Relaxed structures from a DFT study of an adlayer of Me-amd on Al/Sc-terminated Al3Sc(111)

They can include metastable forms and reference structures, such as a clean host or a free molecule. Learned potentials proposed many of the starting structures, and made any amorphous part.

A slab (Al84C24H54N12Sc28), relaxed in rev-vdW-DF2 with the first 56 atoms held:
202
Lattice="15.3199 0 0 -7.66 13.2674 0 0 0 27.5" pbc="T T F"
Sc 0 0 6
Al 7.66 0 6
Al 2.736 0.948 6
Al 10.396 0.948 6
Sc 5.471 1.895 6
Al 13.131 1.895 6
Al 0.547 2.843 6
Al 8.207 2.843 6
Al 3.283 3.791 6
Sc 10.943 3.791 6
Al -1.641 4.738 6
Al 6.019 4.738 6
Sc 1.094 5.686 6
Al 8.754 5.686 6
Al -3.83 6.634 6
Al 3.83 6.634 6
Al -1.094 7.581 6
Sc 6.566 7.581 6
Al 1.641 8.529 6
Al 9.301 8.529 6
Sc -3.283 9.477 6
Al 4.377 9.477 6
Al -0.547 10.424 6
Al 7.113 10.424 6
Al -5.471 11.372 6
Sc 2.189 11.372 6
Al -2.736 12.32 6
Al 4.924 12.32 6
Al 6.019 0.316 8.364
Al 13.678 0.316 8.364
Al 1.094 1.264 8.364
Sc 8.754 1.264 8.364
Al 3.83 2.211 8.364
Al 11.49 2.211 8.364
Sc -1.094 3.159 8.364
Al 6.566 3.159 8.364
Al 1.641 4.107 8.364
Al 9.301 4.107 8.364
Sc 4.377 5.054 8.364
Al 12.037 5.054 8.364
Al -0.547 6.002 8.364
Al 7.113 6.002 8.364
Al 2.189 6.95 8.364
Sc 9.848 6.95 8.364
Al -2.736 7.897 8.364
Al 4.924 7.897 8.364
Sc 0 8.845 8.364
Al 7.66 8.845 8.364
Al -4.924 9.793 8.364
Al 2.736 9.793 8.364
Al -2.189 10.74 8.364
Sc 5.471 10.74 8.364
Al 0.547 11.688 8.364
Al 8.207 11.688 8.364
Sc -4.377 12.636 8.364
Al 3.283 12.636 8.364
Al -0.538 1.557 10.717
Al 7.053 1.563 10.749
Sc 2.189 2.546 10.733
Al 4.938 3.481 10.726
Al 12.539 3.471 10.704
Al 2.741 5.402 10.696
Sc -2.137 6.322 10.716
Al 8.165 7.258 10.747
Al -4.343 8.188 10.728
Sc 3.325 8.242 10.723
Al -1.644 9.168 10.727
Al 1.069 10.097 10.69
Al 3.831 11.092 10.691
Al 1.589 12.973 10.694
Al 4.338 0.613 10.764
Al 9.784 2.464 10.831
Al -0.04 4.358 10.829
Sc 7.656 4.422 10.838
Al 10.374 5.419 10.79
Al 5.498 6.335 10.773
Al 0.547 7.319 10.772
Sc 8.754 10.083 10.799
Al -3.86 11.069 10.778
Sc -1.137 11.984 10.829
Al 6.569 12.027 10.758
Al -6.016 12.951 10.774
Sc 12.026 0.623 10.864
Al 6.011 9.229 10.859
Al 3.387 3.894 12.914
Sc 2.149 11.416 12.939
Al 13.291 2.031 12.991
Al 3.864 6.55 13.002
Al -3.751 6.637 13.05
Al 9.394 8.299 13.011
Al 1.702 8.658 13.022
Al 7.676 0.058 13.119
Al 2.729 0.891 13.087
Al 8.065 2.747 13.129
Sc 10.858 3.799 13.131
Al -1.752 4.708 13.121
Sc 1.104 5.741 13.086
Al -0.484 10.296 13.131
Al -5.421 11.433 13.139
Sc 5.373 1.91 13.239
Sc -3.29 9.462 13.198
Al 4.317 9.64 13.181
Al 7.082 10.537 13.184
Sc 0.001 0.028 13.252
Al 10.343 0.903 13.341
Al 0.58 2.858 13.296
Al -1.088 7.61 13.277
Sc 6.549 7.711 13.273
Al 8.694 5.687 13.352
Al 5.977 4.807 13.452
Al 4.881 12.298 13.471
Al -2.677 12.267 13.569
N 10.505 2.314 14.693
N 0.663 4.259 14.661
N -0.215 6.569 14.702
C 9.23 3.106 14.837
N 9.485 4.577 14.773
C -0.564 5.113 14.802
N 4.886 8.783 15.006
N 7.1 9.461 14.977
H 2.99 7.891 15.121
H 9.16 9.87 15.122
N 4.918 2.5 15.422
N 5.866 4.623 15.413
N -3.212 9.706 15.427
N -2.138 11.761 15.447
N 4.976 12.394 15.438
N 7.15 13.184 15.444
H 2.395 3.478 15.535
H -4.427 8.018 15.543
H 3.194 11.311 15.484
H 6.582 0.292 15.608
H 1.499 0.476 15.566
H 12.3 1.736 15.621
H 7.094 6.302 15.587
H 4.111 0.571 15.66
H 0.382 8.329 15.684
C 5.998 9.119 15.682
C 1.564 4.146 15.811
C 3.749 8.304 15.803
C 8.297 9.723 15.788
C 11.33 2.181 15.897
H 9.689 6.344 15.901
C 0.125 7.286 15.938
H 8.332 1.54 16.007
C 9.916 5.27 15.996
C 8.468 2.631 16.068
H 7.483 3.102 16.131
C 5.212 3.637 16.053
H -1.606 3.697 16.053
C -1.355 4.768 16.056
H 2.02 5.11 16.102
H -2.29 5.348 16.091
C -2.531 10.637 16.082
C 6.044 12.856 16.11
C 0.632 0.365 16.235
C 4.193 1.508 16.224
H 10.998 5.188 16.198
C 6.412 5.704 16.221
C -3.756 8.589 16.197
C 3.81 11.92 16.173
H -0.179 12.152 16.205
C -1.184 12.613 16.157
H 11.534 3.152 16.372
H 3.273 9.117 16.375
H 8.188 10.642 16.389
H 3.163 1.827 16.464
H 0.988 6.851 16.473
H 4.033 7.492 16.492
H -2.975 7.886 16.541
H 8.531 8.875 16.452
H 3.168 12.737 16.549
H 5.637 6.379 16.619
H -0.724 7.317 16.647
H 0.461 1.348 16.715
H 10.86 1.531 16.66
H 1.063 3.719 16.703
H 9.377 4.9 16.886
H 9.017 2.84 17.006
H -0.792 4.984 16.984
H 4.074 11.267 17.022
H -6.737 12.909 17.023
H 7.015 5.333 17.071
H -4.342 8.921 17.075
H 4.707 1.285 17.176
C 6.052 9.107 17.19
H -1.504 12.86 17.183
C 4.831 3.837 17.505
H 6.487 10.051 17.55
C -2.122 10.449 17.527
H 6.702 8.299 17.562
H 5.065 8.988 17.641
H -1.025 10.499 17.613
C 5.987 13.05 17.61
H 3.873 3.356 17.735
H 4.747 4.899 17.761
H 14.003 0.792 17.867
H -2.446 9.487 17.93
H 4.976 12.935 18.011
H 6.65 12.344 18.138
H 5.589 3.391 18.173
H -2.53 11.248 18.167

A slab (Al84C24H54N12Sc28), relaxed in rev-vdW-DF2 with the first 56 atoms held:
202
Lattice="15.3199 0 0 -7.66 13.2674 0 0 0 27.5" pbc="T T F"
Sc 0 0 6
Al 7.66 0 6
Al 2.736 0.948 6
Al 10.396 0.948 6
Sc 5.471 1.895 6
Al 13.131 1.895 6
Al 0.547 2.843 6
Al 8.207 2.843 6
Al 3.283 3.791 6
Sc 10.943 3.791 6
Al -1.641 4.738 6
Al 6.019 4.738 6
Sc 1.094 5.686 6
Al 8.754 5.686 6
Al -3.83 6.634 6
Al 3.83 6.634 6
Al -1.094 7.581 6
Sc 6.566 7.581 6
Al 1.641 8.529 6
Al 9.301 8.529 6
Sc -3.283 9.477 6
Al 4.377 9.477 6
Al -0.547 10.424 6
Al 7.113 10.424 6
Al -5.471 11.372 6
Sc 2.189 11.372 6
Al -2.736 12.32 6
Al 4.924 12.32 6
Al 6.019 0.316 8.364
Al 13.678 0.316 8.364
Al 1.094 1.264 8.364
Sc 8.754 1.264 8.364
Al 3.83 2.211 8.364
Al 11.49 2.211 8.364
Sc -1.094 3.159 8.364
Al 6.566 3.159 8.364
Al 1.641 4.107 8.364
Al 9.301 4.107 8.364
Sc 4.377 5.054 8.364
Al 12.037 5.054 8.364
Al -0.547 6.002 8.364
Al 7.113 6.002 8.364
Al 2.189 6.95 8.364
Sc 9.848 6.95 8.364
Al -2.736 7.897 8.364
Al 4.924 7.897 8.364
Sc 0 8.845 8.364
Al 7.66 8.845 8.364
Al -4.924 9.793 8.364
Al 2.736 9.793 8.364
Al -2.189 10.74 8.364
Sc 5.471 10.74 8.364
Al 0.547 11.688 8.364
Al 8.207 11.688 8.364
Sc -4.377 12.636 8.364
Al 3.283 12.636 8.364
Al -0.568 1.592 10.697
Al 0.001 4.413 10.723
Sc 7.686 4.46 10.74
Sc -2.218 6.31 10.697
Al 5.472 6.3 10.691
Al 8.227 7.292 10.676
Al -4.373 8.258 10.743
Al -1.649 9.159 10.73
Al 5.989 9.212 10.715
Al 1.088 10.105 10.729
Sc -1.077 11.999 10.7
Al 6.531 11.975 10.707
Al -5.985 12.933 10.699
Al 4.396 0.63 10.79
Al 7.148 1.58 10.754
Al 9.876 2.552 10.79
Al 4.963 3.462 10.755
Al 12.554 3.46 10.798
Al 2.802 5.34 10.833
Al 0.528 7.302 10.79
Sc 3.257 8.208 10.755
Sc 8.756 10.099 10.799
Al 3.812 11.047 10.792
Al -3.823 11.091 10.764
Al 1.639 12.981 10.777
Sc 2.21 2.506 10.863
Al 10.393 5.411 10.868
Sc 12.021 0.612 11.024
Sc 6.603 7.632 12.911
Sc 7.623 13.258 12.93
Al 8.213 2.768 12.976
Al -1.567 4.674 12.96
Al -1.175 7.636 12.997
Al 7.678 0.001 13.13
Al 0.38 2.744 13.062
Al 6.008 4.815 13.1
Sc 1.1 5.685 13.131
Al 3.997 6.704 13.117
Al -3.86 6.772 13.136
Al 4.428 9.469 13.114
Al -0.503 10.341 13.066
Al -5.476 11.496 13.086
Al -2.72 12.359 13.114
Al 8.729 5.849 13.185
Sc -3.296 9.561 13.217
Al 7.064 10.468 13.175
Sc 2.18 11.364 13.223
Sc 5.471 1.904 13.269
Al 3.354 3.85 13.262
Al 1.612 8.519 13.289
Sc 10.923 3.925 13.371
Al 2.707 0.902 13.455
Al 10.299 1.004 13.467
Al 13.137 1.911 13.467
Al 9.28 8.552 13.457
Al 4.975 12.242 13.528
N 2.465 4.847 14.696
N 1.662 7.173 14.717
C 2.867 6.292 14.81
N 9.396 5.051 15.035
N 11.559 5.843 15.002
H 7.516 4.163 15.19
H -1.704 6.198 15.152
N 2.779 0.871 15.415
N 10.489 1.394 15.439
N 4.912 1.738 15.43
N 12.627 2.339 15.386
N 9.352 8.832 15.415
N -3.789 9.62 15.413
N 2.621 11.312 15.431
H -6.592 12.955 15.444
H 6.931 2.225 15.516
H -0.922 3.448 15.459
N 4.793 12.114 15.48
H 8.564 0.606 15.621
H 7.548 7.793 15.571
H -1.755 10.079 15.572
H 0.585 10.857 15.593
H 1.713 3.144 15.667
C 10.463 5.521 15.708
H 0.038 8.054 15.724
H 6.535 13.224 15.674
C -2.599 6.273 15.786
C 2.098 4.143 15.93
C 8.258 4.624 15.853
C 0.817 7.297 15.911
H 4.654 5.963 15.992
C 3.74 6.578 16.031
H 4.044 7.638 16.033
C 3.847 1.307 16.096
C 11.556 1.891 16.071
H -2.701 7.323 16.108
C -4.931 9.392 16.061
C 3.752 11.534 16.098
C 1.67 0.285 16.151
C 6.086 2.097 16.21
C -1.594 2.925 16.155
H 0.298 6.357 16.173
C 8.149 8.501 16.17
C -2.666 10.145 16.188
C 1.492 10.815 16.215
C 9.359 0.997 16.271
C 5.968 12.481 16.258
H 7.761 5.474 16.352
H 7.506 9.38 16.366
H -2.789 11.215 16.449
H 6.648 11.627 16.448
H 1.315 4.662 16.509
H 1.623 9.767 16.534
H 1.011 1.045 16.614
H 8.552 3.879 16.61
H 2.969 4 16.599
H -0.996 2.157 16.682
H -2.433 5.635 16.667
H 5.962 3.051 16.76
H 1.395 7.614 16.799
H 6.381 1.308 16.927
H 8.947 1.842 16.85
H -1.94 3.665 16.894
H -5.657 12.851 16.937
H 9.623 0.197 16.982
H 3.227 6.364 16.989
H 8.37 8.007 17.133
H -2.478 9.572 17.117
H 1.299 11.425 17.118
C 10.448 5.695 17.207
H 5.712 12.951 17.224
H 10.934 6.644 17.473
C -5.093 9.783 17.515
C 3.881 11.089 17.541
C 3.83 1.287 17.607
C 11.535 1.925 17.585
H 9.431 5.701 17.608
H 11.009 4.893 17.715
H 3.401 10.11 17.674
H 9.197 10.103 17.72
H -4.419 10.603 17.784
H 4.928 11 17.847
H 4.204 0.321 17.99
H 11.274 0.93 17.972
H 2.815 1.429 17.998
H 4.468 2.075 18.024
H 12.492 2.217 18.021
H 10.758 2.612 17.957
H -4.873 8.939 18.192
H 3.381 11.784 18.237

A slab (Al84C28H63N14Sc28), relaxed in rev-vdW-DF2 with the first 56 atoms held:
217
Lattice="15.3199 0 0 -7.66 13.2674 0 0 0 27.5" pbc="T T F"
Sc 0 0 6
Al 7.66 0 6
Al 2.736 0.948 6
Al 10.396 0.948 6
Sc 5.471 1.895 6
Al 13.131 1.895 6
Al 0.547 2.843 6
Al 8.207 2.843 6
Al 3.283 3.791 6
Sc 10.943 3.791 6
Al -1.641 4.738 6
Al 6.019 4.738 6
Sc 1.094 5.686 6
Al 8.754 5.686 6
Al -3.83 6.634 6
Al 3.83 6.634 6
Al -1.094 7.581 6
Sc 6.566 7.581 6
Al 1.641 8.529 6
Al 9.301 8.529 6
Sc -3.283 9.477 6
Al 4.377 9.477 6
Al -0.547 10.424 6
Al 7.113 10.424 6
Al -5.471 11.372 6
Sc 2.189 11.372 6
Al -2.736 12.32 6
Al 4.924 12.32 6
Al 6.019 0.316 8.364
Al 13.678 0.316 8.364
Al 1.094 1.264 8.364
Sc 8.754 1.264 8.364
Al 3.83 2.211 8.364
Al 11.49 2.211 8.364
Sc -1.094 3.159 8.364
Al 6.566 3.159 8.364
Al 1.641 4.107 8.364
Al 9.301 4.107 8.364
Sc 4.377 5.054 8.364
Al 12.037 5.054 8.364
Al -0.547 6.002 8.364
Al 7.113 6.002 8.364
Al 2.189 6.95 8.364
Sc 9.848 6.95 8.364
Al -2.736 7.897 8.364
Al 4.924 7.897 8.364
Sc 0 8.845 8.364
Al 7.66 8.845 8.364
Al -4.924 9.793 8.364
Al 2.736 9.793 8.364
Al -2.189 10.74 8.364
Sc 5.471 10.74 8.364
Al 0.547 11.688 8.364
Al 8.207 11.688 8.364
Sc -4.377 12.636 8.364
Al 3.283 12.636 8.364
Al -0.583 1.602 10.695
Sc 2.185 2.475 10.749
Al 9.801 2.489 10.716
Al 4.945 3.409 10.71
Al 12.569 3.468 10.655
Al -0.013 4.397 10.717
Al 2.751 5.357 10.739
Al 10.364 5.411 10.705
Sc 3.278 8.188 10.736
Al -1.631 9.182 10.731
Al 1.083 10.126 10.732
Al -3.829 11.019 10.733
Al 6.535 11.972 10.695
Al -5.995 12.907 10.691
Al 1.678 12.945 10.706
Al 4.341 0.566 10.847
Al 7.111 1.608 10.751
Sc 7.635 4.452 10.777
Al 5.466 6.31 10.764
Al 0.519 7.319 10.828
Al 8.202 7.279 10.769
Al -4.38 8.203 10.796
Al 6.006 9.173 10.753
Al 3.827 11.069 10.76
Sc -1.099 12.027 10.79
Sc -2.209 6.333 10.851
Sc 8.787 10.097 10.9
Sc 12.028 0.653 11.212
Al 3.431 3.824 12.916
Sc 10.927 3.764 12.908
Sc 7.63 13.24 12.906
Al 7.89 0.152 12.978
Al -1.701 4.504 12.98
Al 4.336 9.543 13.013
Al 0.472 2.728 13.062
Sc 1.124 5.593 13.072
Al 8.814 5.752 13.086
Al 1.653 8.689 13.115
Al -0.52 10.361 13.061
Al 7.018 10.473 13.07
Al 2.61 0.825 13.226
Sc 5.451 1.798 13.195
Al 8.22 2.876 13.156
Al 3.808 6.595 13.176
Al -1.024 7.583 13.231
Sc 6.498 7.594 13.212
Sc -3.23 9.414 13.19
Al -2.868 12.244 13.182
Sc 2.224 11.474 13.273
Al 11.47 6.575 13.352
Al 6.009 4.709 13.458
Al 9.298 8.497 13.515
Al -5.508 11.318 13.581
Al 5.011 12.21 13.594
Al 10.401 1.082 13.723
Al 13.185 1.902 13.679
N 2.507 6.445 14.643
N 0.086 6.814 14.613
C 1.425 7.466 14.78
N 5.314 0.177 14.942
N 3.447 1.528 15.016
H -0.61 12.309 15.031
H 1.985 3.022 15.135
N -3.603 6.498 15.301
N -3.038 8.729 15.347
H 10.648 4.707 15.388
N 6.26 4.971 15.427
N 6.006 7.274 15.372
H 5.673 9.342 15.392
H -1.361 5.582 15.504
N 9.106 8.684 15.506
H -2.799 10.784 15.54
N -5.871 10.992 15.543
N 2.654 11.552 15.504
N 4.912 12.027 15.54
H 6.572 2.92 15.59
H 3.728 5.061 15.626
H 8.857 6.608 15.606
H 0.651 10.991 15.647
H 6.941 12.479 15.575
C 4.432 0.904 15.669
N 10.683 1.571 15.658
H 8.607 1.67 15.705
N 12.987 1.963 15.657
H -0.35 2.583 15.69
C -0.334 5.92 15.695
C -1.241 12.889 15.714
H -5.769 13.057 15.712
C 2.576 2.39 15.817
H 0.291 5.007 15.759
C 2.979 5.824 15.883
C 11.404 5.257 15.988
C -3.179 7.571 15.987
H 12.281 4.595 16.107
C 6.076 6.139 16.068
C 1.497 8.251 16.077
C 5.69 8.501 16.102
H 0.623 8.912 16.129
H 2.409 8.867 16.106
C -2.64 9.878 16.145
H 7.041 0.412 16.162
C 9.247 9.83 16.181
C 3.78 11.739 16.192
C 11.827 1.844 16.309
C 6.369 3.78 16.252
C 8.957 7.463 16.292
C 1.443 11.389 16.297
C 6.155 12.162 16.278
H 1.871 1.803 16.432
C 9.447 1.753 16.41
C -1.154 2.379 16.411
H -1.568 9.852 16.426
C -5.769 12.183 16.376
H 3.151 3.064 16.47
H 2.177 5.332 16.462
H -1.572 12.213 16.519
H 3.457 6.561 16.552
H 4.693 8.464 16.581
H -0.306 6.413 16.686
H 6.494 11.205 16.718
H 1.094 12.347 16.718
H 5.441 3.573 16.816
H 9.382 2.753 16.876
H 9.827 7.276 16.938
H 8.062 7.488 16.928
H 6.441 8.746 16.877
H -1.325 3.301 16.996
H 7.203 3.834 16.977
H 10.941 5.413 16.979
H 1.486 7.611 16.98
H -4.837 12.195 16.97
H -0.784 1.598 17.102
H -3.24 9.99 17.069
H 1.554 10.677 17.13
H -6.611 12.296 17.079
H 6.101 12.919 17.078
C 4.587 0.966 17.17
H 9.304 0.995 17.203
H 5.536 1.442 17.459
C -2.835 7.469 17.459
C 5.948 6.11 17.576
H -3.04 13.211 17.576
H 3.768 1.498 17.658
H -1.894 8.001 17.662
C 9.161 9.856 17.695
C 3.78 11.595 17.7
C 11.788 2.06 17.807
H -2.712 6.43 17.782
H 5.153 5.415 17.888
H 11.565 3.114 18.049
H 6.883 5.747 18.034
H 5.723 7.093 17.999
H 8.262 10.406 18.022
H 3.596 10.543 17.979
H -3.609 7.936 18.09
H 9.12 8.859 18.138
H -5.297 10.386 18.126
H 4.726 11.899 18.154
H 2.974 12.188 18.156
H 11.011 1.448 18.281
H 12.748 1.813 18.273

A slab (Al84C28H63N14Sc28), relaxed in rev-vdW-DF2 with the first 56 atoms held:
217
Lattice="15.3199 0 0 -7.66 13.2674 0 0 0 27.5" pbc="T T F"
Sc 0 0 6
Al 7.66 0 6
Al 2.736 0.948 6
Al 10.396 0.948 6
Sc 5.471 1.895 6
Al 13.131 1.895 6
Al 0.547 2.843 6
Al 8.207 2.843 6
Al 3.283 3.791 6
Sc 10.943 3.791 6
Al -1.641 4.738 6
Al 6.019 4.738 6
Sc 1.094 5.686 6
Al 8.754 5.686 6
Al -3.83 6.634 6
Al 3.83 6.634 6
Al -1.094 7.581 6
Sc 6.566 7.581 6
Al 1.641 8.529 6
Al 9.301 8.529 6
Sc -3.283 9.477 6
Al 4.377 9.477 6
Al -0.547 10.424 6
Al 7.113 10.424 6
Al -5.471 11.372 6
Sc 2.189 11.372 6
Al -2.736 12.32 6
Al 4.924 12.32 6
Al 6.019 0.316 8.364
Al 13.678 0.316 8.364
Al 1.094 1.264 8.364
Sc 8.754 1.264 8.364
Al 3.83 2.211 8.364
Al 11.49 2.211 8.364
Sc -1.094 3.159 8.364
Al 6.566 3.159 8.364
Al 1.641 4.107 8.364
Al 9.301 4.107 8.364
Sc 4.377 5.054 8.364
Al 12.037 5.054 8.364
Al -0.547 6.002 8.364
Al 7.113 6.002 8.364
Al 2.189 6.95 8.364
Sc 9.848 6.95 8.364
Al -2.736 7.897 8.364
Al 4.924 7.897 8.364
Sc 0 8.845 8.364
Al 7.66 8.845 8.364
Al -4.924 9.793 8.364
Al 2.736 9.793 8.364
Al -2.189 10.74 8.364
Sc 5.471 10.74 8.364
Al 0.547 11.688 8.364
Al 8.207 11.688 8.364
Sc -4.377 12.636 8.364
Al 3.283 12.636 8.364
Al -0.578 1.598 10.697
Al 9.81 2.499 10.709
Al 4.943 3.421 10.722
Al 12.573 3.47 10.663
Al -0.009 4.398 10.721
Al 10.367 5.416 10.706
Sc 3.285 8.183 10.735
Al -1.62 9.177 10.732
Al 1.084 10.122 10.729
Al -3.825 11.028 10.729
Al 6.542 11.975 10.7
Al -5.974 12.917 10.707
Al 1.671 12.954 10.721
Al 4.357 0.593 10.786
Al 7.125 1.598 10.752
Sc 2.19 2.474 10.775
Sc 7.637 4.454 10.78
Al 2.764 5.344 10.756
Sc -2.207 6.335 10.848
Al 5.47 6.309 10.764
Al 0.523 7.314 10.824
Al 8.205 7.286 10.768
Al -4.376 8.212 10.797
Al 6.01 9.179 10.755
Al 3.826 11.07 10.757
Sc -1.1 12.021 10.752
Sc 8.791 10.106 10.908
Sc 12.027 0.651 11.2
Sc 10.927 3.772 12.917
Sc 7.641 13.249 12.917
Al 7.829 0.073 13.005
Al 3.439 3.786 12.973
Al -1.702 4.519 12.989
Al 4.338 9.549 13.006
Al -2.901 12.245 13.046
Al 0.448 2.738 13.062
Al 8.234 2.851 13.107
Sc 1.123 5.6 13.078
Al 8.824 5.759 13.082
Al 1.656 8.685 13.089
Al -0.509 10.383 13.067
Al 7.015 10.486 13.08
Sc 5.495 1.774 13.211
Al 3.813 6.584 13.179
Al -1.021 7.601 13.227
Sc 6.498 7.604 13.208
Sc -3.229 9.434 13.19
Sc 2.219 11.467 13.268
Al 2.626 0.9 13.408
Al 11.485 6.595 13.367
Al 6.009 4.712 13.452
Al 9.3 8.503 13.518
Al -5.534 11.334 13.62
Al 5.006 12.219 13.607
Al 10.373 1.074 13.684
Al 13.175 1.901 13.661
N 2.51 6.448 14.646
N 0.091 6.835 14.611
C 1.436 7.479 14.765
N 3.186 1.671 15.243
N 5.336 0.865 15.286
H 1.635 3.068 15.297
N -3.593 6.573 15.321
N -3.011 8.806 15.349
H 10.65 4.788 15.43
N 6.292 5.019 15.411
N 5.974 7.314 15.361
H 5.633 9.38 15.398
H -0.438 13.258 15.4
H -1.37 5.638 15.522
N 9.104 8.664 15.508
H -2.674 10.861 15.51
N 2.598 11.597 15.49
N 10.636 1.598 15.611
H 8.563 1.713 15.642
N 12.934 2.003 15.631
H 6.78 3.005 15.589
H 8.827 6.59 15.596
N -5.846 10.967 15.574
H 0.537 11.236 15.589
N 4.866 12.042 15.554
H 6.892 12.516 15.625
H -0.455 2.744 15.68
H 3.677 5.026 15.655
C -0.343 5.975 15.714
H 0.275 5.062 15.812
H -5.668 13.024 15.781
C 4.242 1.231 15.949
C 2.965 5.831 15.895
C 2.177 2.407 15.995
C 11.419 5.334 16.016
C -3.166 7.653 15.998
C 1.514 8.301 16.04
C 6.378 0.22 16.064
H 12.294 4.667 16.115
C 6.062 6.176 16.052
C 5.649 8.533 16.099
H 2.43 8.912 16.053
H 0.646 8.973 16.066
C -2.587 9.958 16.137
C 6.507 3.844 16.242
C 9.257 9.801 16.197
C 3.72 11.767 16.191
C 9.396 1.802 16.349
C 11.771 1.876 16.272
C 8.932 7.441 16.286
C 1.367 11.491 16.268
C 6.098 12.186 16.314
C -1.231 2.45 16.396
C -5.714 12.14 16.426
H 1.435 1.74 16.469
H 2.145 5.391 16.487
H 3.476 6.562 16.546
H -1.53 9.889 16.462
H -1.61 12.532 16.514
H 4.65 8.49 16.575
H -0.323 6.497 16.69
H 9.34 2.81 16.797
H 2.624 3.052 16.768
H 5.598 3.55 16.799
H 6.44 11.232 16.756
H 1.111 12.442 16.764
H 6.755 0.864 16.881
H 9.794 7.24 16.939
H 8.032 7.478 16.913
H 6.397 8.769 16.88
H -0.807 1.657 17.041
H -1.451 3.327 17.031
H 7.325 3.988 16.971
H 10.98 5.49 17.017
H 1.494 7.688 16.961
H -3.218 10.117 17.033
H 1.406 10.712 17.046
H -4.789 12.11 17.029
H -6.564 12.269 17.119
H 6.022 12.94 17.116
H 9.238 1.059 17.152
C 4.189 1.133 17.46
C -2.836 7.563 17.473
C 5.911 6.137 17.559
H -1.899 8.099 17.682
C 9.164 9.811 17.71
C 3.689 11.624 17.697
H 4.597 0.166 17.788
C 11.727 2.087 17.771
H -2.715 6.528 17.808
H 3.171 1.223 17.85
H 4.81 1.911 17.933
H 5.176 5.374 17.855
H 11.584 3.153 18.019
H 6.865 5.859 18.037
H 5.592 7.097 17.975
H 8.268 10.367 18.035
H 3.369 10.605 17.971
H -3.618 8.036 18.09
H 9.11 8.811 18.144
H 2.955 12.313 18.143
H 10.905 1.531 18.234
H 12.665 1.767 18.241
H -5.293 10.329 18.152
H 4.66 11.81 18.164
